Relaxed structures from a DFT study of Re on Se's site in free-standing monolayer 2H-WSe2

They can include metastable forms and reference structures, such as a clean host or a free molecule. Learned potentials proposed many of the starting structures, and made any amorphous part.

A slab (ReSe71W36, charge +1, net moment 2 μB), relaxed in HSE06:
108
Lattice="19.7233 0 0 -9.8616 17.0809 0 0 0 19" pbc="T T F"
Se -0.018 1.909 7.757
Se 1.635 4.805 7.811
Se 8.161 16.109 7.81
Se 3.322 1.871 7.856
Se 6.584 1.902 7.907
Se 9.865 1.903 7.916
Se 13.148 1.907 7.908
Se 16.429 1.91 7.869
Se -1.657 4.745 7.869
Se 4.936 4.746 7.886
Se 8.224 4.745 7.91
Se 11.508 4.747 7.918
Se 14.79 4.747 7.91
Se -3.295 7.588 7.909
Se -0.013 7.618 7.882
Se 3.29 7.606 7.888
Se 6.578 7.593 7.901
Se 9.866 7.59 7.912
Se 13.149 7.589 7.918
Se -4.933 10.433 7.917
Se -1.653 10.444 7.908
Se 1.637 10.448 7.897
Se 4.928 10.44 7.897
Se 8.219 10.435 7.901
Se 11.508 10.433 7.911
Se -6.573 13.275 7.908
Se -3.287 13.28 7.914
Se -0.007 13.289 7.909
Se 3.275 13.285 7.897
Se 6.564 13.275 7.887
Se 9.864 13.28 7.886
Se -8.177 16.115 7.856
Se -4.898 16.113 7.9
Se -1.639 16.134 7.914
Se 1.634 16.137 7.907
Se 4.902 16.13 7.881
W 19.687 0.002 9.44
W 1.623 2.878 9.442
W 16.427 0.004 9.517
W -1.591 2.816 9.513
W 4.917 2.85 9.549
W -0.008 5.7 9.518
W 3.279 5.692 9.531
W 4.926 14.236 9.55
W 8.215 14.242 9.531
W 11.496 14.245 9.549
W -6.557 17.071 9.536
W 6.576 0.004 9.572
W 9.861 0.005 9.577
W 13.146 0.004 9.563
W 8.217 2.85 9.576
W 11.509 2.849 9.579
W 14.807 2.846 9.563
W -3.28 5.681 9.563
W 6.57 5.694 9.562
W 9.861 5.695 9.578
W 13.152 5.692 9.58
W -1.648 8.541 9.564
W 1.64 8.544 9.55
W 4.93 8.542 9.559
W 8.218 8.541 9.568
W 11.504 8.54 9.578
W 14.793 8.536 9.58
W -3.291 11.386 9.578
W -0.004 11.389 9.568
W 3.285 11.389 9.56
W 6.573 11.388 9.558
W 9.859 11.391 9.562
W 13.146 11.386 9.577
W -4.933 14.231 9.573
W -1.647 14.236 9.576
W 1.64 14.237 9.567
Re 0.225 1.766 11.176
Se 3.23 1.893 11.191
Se 6.557 1.908 11.227
Se 9.862 1.902 11.24
Se 13.166 1.897 11.231
Se 16.497 1.883 11.197
Se -1.6 4.699 11.197
Se 1.608 4.731 11.171
Se 8.21 4.75 11.234
Se 11.506 4.746 11.242
Se 14.806 4.737 11.233
Se 4.912 4.75 11.21
Se -3.278 7.577 11.232
Se 0 7.583 11.207
Se 3.278 7.582 11.208
Se 6.568 7.592 11.225
Se 9.857 7.594 11.238
Se 13.149 7.59 11.243
Se -4.934 10.436 11.241
Se -1.643 10.435 11.233
Se 1.644 10.435 11.222
Se 4.929 10.44 11.222
Se 8.214 10.444 11.225
Se 11.497 10.443 11.235
Se -6.592 13.296 11.228
Se -3.29 13.284 11.239
Se 0.001 13.285 11.233
Se 3.291 13.287 11.222
Se 6.578 13.298 11.208
Se 9.847 13.299 11.21
Se -4.93 16.132 11.226
Se -1.644 16.136 11.239
Se 1.648 16.134 11.232
Se 4.939 16.137 11.206
Se -8.242 16.185 11.191
Se 8.212 16.17 11.17

A slab (ReSe71W36, net moment 3 μB), relaxed in HSE06:
108
Lattice="19.7233 0 0 -9.8616 17.0809 0 0 0 19" pbc="T T F"
Se 0 1.901 7.747
Se 3.309 1.892 7.799
Se 16.415 1.892 7.799
Se -1.647 4.771 7.8
Se 1.648 4.771 7.8
Se 0 7.61 7.846
Se -8.2 16.12 7.8
Se -4.916 16.126 7.845
Se 4.916 16.126 7.845
Se 8.2 16.12 7.8
Se 6.579 1.903 7.856
Se 9.862 1.901 7.866
Se 13.145 1.903 7.856
Se 4.934 4.749 7.853
Se 8.22 4.748 7.867
Se 11.504 4.748 7.867
Se 14.79 4.749 7.853
Se -3.292 7.596 7.858
Se 3.292 7.596 7.858
Se 6.576 7.595 7.868
Se 9.862 7.594 7.872
Se 13.148 7.595 7.868
Se -4.932 10.44 7.869
Se -1.645 10.444 7.863
Se 1.645 10.444 7.862
Se 4.932 10.44 7.869
Se 8.218 10.44 7.868
Se 11.506 10.44 7.869
Se -6.574 13.282 7.858
Se -3.284 13.283 7.862
Se 0 13.287 7.865
Se 3.284 13.283 7.862
Se 6.574 13.282 7.857
Se 9.862 13.285 7.854
Se -1.639 16.133 7.861
Se 1.64 16.133 7.861
W 0 0.021 9.427
W -1.628 2.84 9.427
W 1.628 2.84 9.427
W 3.282 0.005 9.478
W 6.574 0.004 9.515
W 9.862 0.002 9.525
W 13.149 0.004 9.515
W 16.441 0.005 9.478
W 4.918 2.845 9.503
W 8.215 2.849 9.526
W 11.509 2.849 9.526
W 14.806 2.845 9.503
W -3.277 5.686 9.504
W 0 5.69 9.479
W 3.277 5.686 9.504
W 6.572 5.694 9.525
W 9.862 5.695 9.531
W 13.151 5.694 9.524
W -4.929 8.54 9.528
W -1.644 8.541 9.517
W 1.645 8.541 9.517
W 4.929 8.54 9.528
W 8.217 8.543 9.532
W 11.506 8.543 9.532
W -6.576 11.393 9.528
W -3.287 11.39 9.527
W 0 11.388 9.526
W 3.287 11.389 9.527
W 6.576 11.393 9.528
W 9.862 11.393 9.526
W -4.932 14.236 9.516
W -1.645 14.237 9.525
W 1.645 14.237 9.525
W 4.932 14.236 9.516
W -8.221 14.25 9.504
W 8.221 14.25 9.504
Se 3.226 1.892 11.142
Se 16.498 1.892 11.141
Se -1.605 4.697 11.142
Se 1.606 4.697 11.142
Se -8.241 16.192 11.142
Se 8.241 16.192 11.142
Se 6.555 1.901 11.176
Se 9.862 1.9 11.186
Se 13.168 1.901 11.176
Se 4.916 4.737 11.171
Se 8.213 4.745 11.189
Se 11.51 4.745 11.189
Se 14.808 4.737 11.171
Se -3.278 7.576 11.178
Se 0 7.575 11.164
Se 3.278 7.576 11.178
Se 6.571 7.59 11.19
Se 9.862 7.593 11.193
Se 13.153 7.59 11.19
Se -4.93 10.441 11.189
Se -1.643 10.435 11.186
Se 1.643 10.435 11.186
Se 4.931 10.441 11.189
Se 8.219 10.446 11.19
Se 11.505 10.446 11.19
Se -6.584 13.305 11.178
Se -3.291 13.291 11.185
Se 0 13.288 11.186
Se 3.292 13.291 11.185
Se 6.584 13.304 11.178
Se 9.862 13.306 11.172
Se -4.946 16.143 11.163
Se -1.648 16.137 11.184
Se 1.649 16.137 11.184
Se 4.946 16.143 11.162
Re 0 1.902 11.253

A slab (ReSe71W36, charge +2, net moment 1 μB), relaxed in rev-vdW-DF2:
108
Lattice="19.8263 0 0 -9.9132 17.1701 0 0 0 19" pbc="T T F"
Se 0 1.908 7.765
Se 3.341 1.879 7.812
Se 16.486 1.88 7.812
Se -1.646 4.814 7.812
Se 1.646 4.815 7.812
Se 4.962 4.772 7.847
Se 14.865 4.772 7.847
Se 9.913 13.349 7.847
Se -8.218 16.199 7.812
Se 8.219 16.199 7.812
Se 6.623 1.908 7.855
Se 9.913 1.907 7.858
Se 13.204 1.908 7.854
Se 8.265 4.77 7.852
Se 11.561 4.77 7.852
Se -3.311 7.643 7.855
Se 3.312 7.643 7.855
Se 6.612 7.634 7.852
Se 9.913 7.631 7.85
Se 13.215 7.634 7.852
Se 0 7.666 7.855
Se -4.955 10.493 7.858
Se -1.653 10.5 7.865
Se 1.653 10.499 7.865
Se 4.956 10.493 7.858
Se 8.26 10.489 7.852
Se 11.567 10.489 7.852
Se -6.602 13.342 7.855
Se 6.602 13.342 7.855
Se -3.299 13.35 7.865
Se 0 13.354 7.868
Se 3.299 13.35 7.865
Se -4.926 16.199 7.855
Se -1.646 16.214 7.865
Se 1.646 16.214 7.865
Se 4.926 16.199 7.855
W 6.614 0.003 9.544
W 9.913 0.004 9.548
W 13.212 0.003 9.544
W 1.7 2.889 9.487
W 4.96 2.862 9.527
W 8.265 2.866 9.54
W 11.561 2.866 9.54
W 14.867 2.862 9.527
W 18.129 2.888 9.488
W -3.306 5.726 9.527
W 0 5.744 9.519
W 3.306 5.726 9.527
W 6.612 5.725 9.533
W 9.913 5.727 9.536
W 13.215 5.725 9.533
W -1.657 8.588 9.544
W 1.658 8.588 9.544
W 4.962 8.587 9.54
W 8.264 8.583 9.536
W 11.562 8.583 9.536
W 14.864 8.587 9.54
W -3.308 11.445 9.548
W 3.308 11.444 9.549
W 6.61 11.441 9.54
W 9.913 11.443 9.533
W 13.216 11.441 9.54
W -8.259 14.306 9.527
W -4.956 14.302 9.544
W 4.957 14.302 9.544
W 8.26 14.306 9.527
W 9.913 17.116 9.487
W -6.59 17.159 9.519
W 6.59 17.16 9.518
W 0 11.447 9.551
W -1.652 14.308 9.551
W 1.652 14.308 9.551
Re 0.002 1.908 10.961
Se 3.305 1.896 11.21
Se 6.609 1.915 11.222
Se 9.914 1.914 11.228
Se 13.218 1.915 11.221
Se 16.522 1.896 11.21
Se -1.642 4.775 11.21
Se 1.642 4.775 11.21
Se 4.961 4.772 11.212
Se 8.263 4.774 11.221
Se 11.564 4.774 11.22
Se 14.865 4.772 11.212
Se -3.311 7.627 11.221
Se 0 7.64 11.222
Se 3.311 7.628 11.222
Se 6.614 7.63 11.221
Se 9.913 7.631 11.222
Se 13.213 7.63 11.22
Se -4.962 10.489 11.228
Se -1.655 10.493 11.232
Se 1.656 10.493 11.232
Se 4.962 10.49 11.228
Se 8.265 10.489 11.221
Se 11.562 10.489 11.221
Se 9.913 13.349 11.212
Se -6.615 13.351 11.221
Se -3.306 13.352 11.232
Se 0 13.355 11.235
Se 3.306 13.352 11.232
Se 6.615 13.351 11.221
Se -8.251 16.222 11.21
Se -4.949 16.212 11.222
Se -1.65 16.219 11.232
Se 1.651 16.219 11.232
Se 4.949 16.212 11.222
Se 8.251 16.222 11.21

A slab (ReSe71W36, charge +1, net moment 2 μB), relaxed in rev-vdW-DF2:
108
Lattice="19.8263 0 0 -9.9132 17.1701 0 0 0 19" pbc="T T F"
Se 0 1.901 7.753
Se 3.358 1.877 7.778
Se 6.627 1.906 7.848
Se 13.199 1.906 7.848
Se 16.469 1.877 7.776
Se -1.647 4.807 7.825
Se 1.645 4.807 7.827
Se 4.963 4.778 7.849
Se 14.863 4.778 7.849
Se -8.248 16.21 7.842
Se -4.931 16.195 7.848
Se 4.931 16.195 7.849
Se 8.247 16.209 7.841
Se 9.913 1.905 7.855
Se 8.266 4.776 7.857
Se 11.561 4.776 7.856
Se -3.311 7.641 7.871
Se 3.311 7.64 7.871
Se 6.612 7.642 7.868
Se 9.913 7.642 7.868
Se 13.214 7.643 7.868
Se 0 7.651 7.879
Se -4.959 10.495 7.879
Se -1.653 10.489 7.882
Se 1.653 10.489 7.882
Se 4.959 10.495 7.878
Se 8.263 10.5 7.877
Se 11.563 10.501 7.877
Se -3.3 13.343 7.874
Se 0 13.343 7.875
Se 3.3 13.343 7.873
Se 6.608 13.35 7.871
Se -6.609 13.35 7.872
Se 9.913 13.362 7.874
Se -1.645 16.205 7.861
Se 1.644 16.205 7.86
W 0 0.041 9.52
W 3.328 0.001 9.51
W 6.617 -0.001 9.535
W 9.913 -0.001 9.542
W 13.209 -0.001 9.535
W 16.499 0.002 9.51
W 1.712 2.848 9.458
W 18.113 2.848 9.456
W 4.962 2.859 9.516
W 8.265 2.865 9.537
W 11.561 2.865 9.536
W 14.865 2.858 9.515
W -0.001 5.724 9.538
W 3.307 5.717 9.536
W 6.612 5.726 9.539
W 9.914 5.729 9.543
W 13.214 5.726 9.539
W 16.519 5.718 9.535
W -8.257 14.321 9.545
W -4.953 14.305 9.549
W 4.954 14.304 9.549
W 8.256 14.32 9.545
W -1.658 8.579 9.563
W 1.657 8.579 9.563
W 4.96 8.585 9.557
W 8.263 8.59 9.555
W 11.564 8.59 9.555
W 14.866 8.585 9.557
W -3.305 11.442 9.563
W 0 11.44 9.564
W 3.306 11.442 9.562
W -6.61 11.451 9.561
W 6.61 11.45 9.56
W 9.913 11.456 9.559
W -1.651 14.305 9.553
W 1.651 14.305 9.553
Re 0 2.039 11.059
Se 3.306 1.894 11.198
Se 6.608 1.911 11.212
Se 9.914 1.91 11.221
Se 13.219 1.911 11.211
Se 16.522 1.895 11.198
Se -1.647 4.733 11.212
Se 1.646 4.733 11.213
Se 4.964 4.759 11.212
Se 8.263 4.769 11.222
Se 11.565 4.769 11.222
Se 14.863 4.759 11.21
Se -3.311 7.614 11.236
Se -0.001 7.621 11.238
Se 3.31 7.614 11.236
Se 6.613 7.626 11.233
Se 9.913 7.631 11.234
Se 13.213 7.626 11.233
Se -4.96 10.491 11.243
Se -1.654 10.487 11.247
Se 1.655 10.487 11.246
Se 4.96 10.491 11.243
Se 8.263 10.497 11.241
Se 11.563 10.497 11.241
Se -6.611 13.367 11.236
Se -3.304 13.355 11.238
Se 0 13.355 11.239
Se 3.304 13.356 11.238
Se 6.611 13.367 11.236
Se 9.913 13.376 11.232
Se -4.949 16.222 11.216
Se -1.651 16.22 11.227
Se 1.651 16.22 11.227
Se 4.949 16.221 11.215
Se -8.253 16.266 11.207
Se 8.253 16.265 11.207

A slab (ReSe71W36, net moment 3 μB), relaxed in rev-vdW-DF2:
108
Lattice="19.8263 0 0 -9.9132 17.1701 0 0 0 19" pbc="T T F"
Se 0.001 1.908 7.751
Se 3.328 1.899 7.816
Se 16.499 1.898 7.817
Se -1.655 4.795 7.816
Se 1.655 4.795 7.817
Se -8.24 16.201 7.816
Se 8.24 16.2 7.815
Se 6.616 1.909 7.872
Se 9.913 1.909 7.885
Se 13.21 1.909 7.872
Se 4.96 4.772 7.868
Se 8.263 4.77 7.885
Se 11.563 4.77 7.884
Se 14.866 4.771 7.867
Se -3.309 7.637 7.871
Se 3.309 7.637 7.872
Se 6.61 7.633 7.885
Se 9.913 7.631 7.889
Se 13.215 7.632 7.884
Se 0 7.652 7.86
Se -4.958 10.492 7.884
Se -1.654 10.498 7.878
Se 1.654 10.498 7.879
Se 4.958 10.492 7.884
Se 8.26 10.491 7.884
Se 11.566 10.49 7.884
Se -6.606 13.347 7.872
Se 6.606 13.347 7.871
Se -3.3 13.35 7.878
Se 0 13.354 7.882
Se 3.301 13.351 7.878
Se 9.914 13.35 7.867
Se -4.938 16.206 7.86
Se -1.647 16.215 7.879
Se 1.646 16.215 7.879
Se 4.939 16.206 7.859
W 0 0.02 9.468
W 3.307 0 9.515
W 16.52 -0.001 9.514
W -1.633 2.851 9.471
W 1.634 2.852 9.47
W 4.947 2.857 9.537
W 14.879 2.856 9.537
W -3.296 5.718 9.537
W -0.001 5.726 9.515
W 3.295 5.718 9.538
W -8.261 14.319 9.536
W 8.262 14.319 9.536
W 6.61 0.001 9.553
W 9.913 0 9.564
W 13.217 0.001 9.552
W 8.258 2.861 9.564
W 11.568 2.861 9.564
W 6.606 5.722 9.561
W 9.913 5.722 9.569
W 13.22 5.722 9.56
W -4.955 8.582 9.563
W -1.653 8.585 9.552
W 1.653 8.586 9.553
W 4.955 8.583 9.564
W 8.26 8.586 9.569
W 11.566 8.585 9.568
W -6.61 11.449 9.563
W -3.304 11.446 9.563
W 0 11.446 9.562
W 3.304 11.447 9.564
W 6.61 11.45 9.563
W 9.913 11.45 9.56
W -4.957 14.307 9.552
W -1.653 14.309 9.562
W 1.653 14.309 9.562
W 4.957 14.307 9.552
Re 0.002 1.904 11.216
Se 3.25 1.899 11.198
Se 6.59 1.908 11.234
Se 9.913 1.908 11.244
Se 13.237 1.908 11.233
Se 16.577 1.898 11.198
Se -1.617 4.727 11.198
Se 1.616 4.727 11.198
Se 4.94 4.761 11.226
Se 8.255 4.768 11.246
Se 11.571 4.768 11.246
Se 14.886 4.76 11.225
Se -3.296 7.614 11.233
Se 0 7.618 11.221
Se 3.295 7.615 11.234
Se 6.604 7.628 11.246
Se 9.913 7.631 11.249
Se 13.222 7.627 11.245
Se -4.957 10.492 11.244
Se -1.652 10.487 11.241
Se 1.652 10.488 11.242
Se 4.957 10.493 11.244
Se 8.262 10.499 11.246
Se 11.564 10.499 11.245
Se -6.619 13.37 11.233
Se -3.309 13.357 11.241
Se 0 13.354 11.243
Se 3.309 13.358 11.242
Se 6.619 13.371 11.233
Se 9.913 13.373 11.224
Se -4.969 16.223 11.221
Se -1.657 16.218 11.242
Se 1.657 16.219 11.241
Se 4.969 16.223 11.22
Se -8.28 16.269 11.197
Se 8.28 16.268 11.197

A slab (ReSe71W36, charge -1, net moment 2 μB), relaxed in rev-vdW-DF2:
108
Lattice="19.8263 0 0 -9.9132 17.1701 0 0 0 19" pbc="T T F"
Se -1.672 4.959 7.683
Se -8.104 16.104 7.682
Se -0.078 1.862 7.84
Se -3.318 7.706 7.833
Se -6.55 13.305 7.833
Se 3.233 1.901 7.912
Se 6.581 1.909 7.915
Se 9.9 1.911 7.929
Se 13.212 1.916 7.922
Se 16.488 1.892 7.877
Se 1.611 4.711 7.912
Se 4.909 4.742 7.937
Se 8.223 4.756 7.927
Se 11.534 4.76 7.904
Se 14.845 4.776 7.867
Se 3.292 7.607 7.915
Se 6.578 7.605 7.927
Se 9.881 7.613 7.902
Se 13.197 7.634 7.866
Se 0.021 7.682 7.866
Se -4.939 10.503 7.852
Se -1.623 10.528 7.867
Se 1.676 10.513 7.906
Se 4.953 10.48 7.929
Se 8.237 10.471 7.904
Se 11.557 10.475 7.866
Se 6.613 13.347 7.922
Se 9.906 13.331 7.868
Se -3.259 13.361 7.867
Se 0.037 13.375 7.906
Se 3.33 13.368 7.936
Se -4.901 16.209 7.866
Se -1.622 16.226 7.906
Se 1.677 16.232 7.936
Se 4.964 16.221 7.931
Se 8.231 16.197 7.879
W -1.743 3.136 9.414
W -9.717 16.954 9.414
W -3.307 5.803 9.497
W -0.06 5.757 9.517
W -4.965 8.608 9.535
W -1.657 8.621 9.535
W -6.592 11.428 9.535
W -3.288 11.456 9.546
W -8.193 14.267 9.497
W -4.927 14.287 9.535
W -6.609 17.1 9.517
W 9.922 0.004 9.606
W 13.241 0.013 9.619
W 1.505 2.777 9.602
W 4.905 2.821 9.597
W 8.233 2.852 9.607
W 11.559 2.867 9.6
W 14.881 2.882 9.569
W 3.244 5.698 9.597
W 6.57 5.701 9.61
W 9.89 5.715 9.592
W 13.202 5.736 9.554
W 1.655 8.602 9.58
W 4.934 8.566 9.607
W 8.242 8.569 9.592
W 11.554 8.579 9.557
W 6.61 11.439 9.6
W 9.917 11.427 9.554
W 0.015 11.463 9.577
W 3.312 11.452 9.606
W -1.631 14.313 9.577
W 1.671 14.319 9.608
W 4.98 14.323 9.619
W 8.284 14.309 9.569
W -3.288 17.164 9.58
W 6.591 17.162 9.622
Re -0.608 1.554 10.843
Se 3.182 1.832 11.24
Se 1.525 4.701 11.24
Se 14.887 4.822 11.209
Se -1.689 4.874 11.22
Se -0.021 7.645 11.222
Se 13.219 7.644 11.228
Se -3.314 7.671 11.212
Se -4.947 10.498 11.223
Se -1.651 10.503 11.238
Se 11.577 10.488 11.228
Se -6.578 13.326 11.212
Se -3.295 13.35 11.238
Se 9.967 13.344 11.209
Se -8.187 16.131 11.222
Se -4.954 16.19 11.222
Se 6.568 1.886 11.278
Se 9.904 1.913 11.283
Se 13.241 1.942 11.277
Se 16.589 1.967 11.27
Se 4.891 4.732 11.277
Se 8.237 4.761 11.283
Se 11.567 4.786 11.262
Se 3.265 7.606 11.278
Se 6.59 7.615 11.283
Se 9.911 7.63 11.26
Se 1.648 10.498 11.272
Se 4.957 10.483 11.283
Se 8.276 10.486 11.262
Se 0.007 13.358 11.271
Se 3.322 13.359 11.29
Se 6.651 13.358 11.277
Se -1.649 16.21 11.272
Se 1.664 16.229 11.29
Se 4.963 16.22 11.318
Se 8.345 16.247 11.27

A slab (ReSe71W36, charge -2, net moment 1 μB), relaxed in rev-vdW-DF2:
108
Lattice="19.8263 0 0 -9.9132 17.1701 0 0 0 19" pbc="T T F"
Se -1.671 4.967 7.662
Se -8.099 16.101 7.661
Se -0.06 1.873 7.78
Se -3.318 7.704 7.826
Se -4.938 10.504 7.847
Se -6.552 13.306 7.826
Se 3.23 1.906 7.91
Se 6.58 1.908 7.916
Se 9.902 1.908 7.932
Se 13.221 1.913 7.93
Se 16.493 1.88 7.882
Se 1.613 4.706 7.91
Se 4.909 4.742 7.938
Se 8.223 4.755 7.929
Se 11.535 4.757 7.904
Se 14.842 4.768 7.861
Se 3.29 7.606 7.916
Se 6.577 7.605 7.929
Se 9.88 7.612 7.899
Se 13.198 7.632 7.863
Se 0.023 7.679 7.864
Se -1.621 10.529 7.865
Se 1.677 10.515 7.908
Se 4.951 10.483 7.932
Se 8.235 10.473 7.904
Se 11.557 10.475 7.863
Se 9.898 13.332 7.86
Se -3.257 13.363 7.865
Se 0.039 13.377 7.908
Se 3.333 13.373 7.945
Se 6.615 13.355 7.93
Se -4.903 16.212 7.864
Se -1.62 16.226 7.907
Se 1.683 16.232 7.945
Se 4.971 16.224 7.941
Se 8.222 16.205 7.881
W -1.73 3.129 9.395
W -9.72 16.969 9.395
W -0.062 5.749 9.508
W -3.314 5.799 9.488
W -4.963 8.609 9.529
W -1.657 8.619 9.53
W -6.591 11.429 9.529
W 9.915 11.429 9.55
W -3.289 11.455 9.542
W -8.201 14.262 9.487
W -4.929 14.287 9.53
W -6.617 17.103 9.507
W 9.922 0.002 9.609
W 13.249 0.011 9.629
W 1.481 2.762 9.605
W 4.906 2.823 9.598
W 8.233 2.85 9.608
W 11.561 2.866 9.602
W 14.895 2.883 9.569
W 3.246 5.699 9.598
W 6.569 5.701 9.611
W 9.891 5.717 9.591
W 13.203 5.734 9.55
W 1.654 8.603 9.579
W 4.932 8.567 9.608
W 8.244 8.569 9.591
W 11.553 8.578 9.553
W 6.61 11.441 9.602
W 0.014 11.464 9.577
W 3.31 11.453 9.61
W -1.63 14.312 9.577
W 1.668 14.317 9.615
W 4.982 14.33 9.629
W 8.292 14.32 9.568
W -3.288 17.163 9.579
W 6.587 17.158 9.652
Re -0.661 1.525 10.778
Se 3.173 1.832 11.236
Se 1.521 4.693 11.236
Se 14.89 4.821 11.208
Se -1.693 4.86 11.206
Se -0.024 7.636 11.215
Se 13.221 7.644 11.222
Se -3.313 7.666 11.204
Se -4.948 10.498 11.218
Se -1.654 10.501 11.234
Se 11.578 10.489 11.222
Se -6.583 13.33 11.204
Se -3.299 13.349 11.234
Se 9.968 13.346 11.207
Se -8.202 16.135 11.205
Se -4.964 16.193 11.214
Se 6.566 1.885 11.279
Se 9.906 1.913 11.284
Se 13.251 1.948 11.279
Se 16.583 1.957 11.325
Se 4.889 4.73 11.278
Se 8.238 4.762 11.282
Se 11.569 4.787 11.259
Se 3.263 7.606 11.279
Se 6.59 7.615 11.282
Se 9.913 7.631 11.258
Se 1.646 10.497 11.272
Se 4.958 10.484 11.284
Se 8.278 10.488 11.259
Se 0.004 13.357 11.274
Se 3.322 13.359 11.295
Se 6.661 13.364 11.279
Se -1.652 16.208 11.272
Se 1.665 16.23 11.295
Se 4.958 16.217 11.339
Se 8.334 16.245 11.326
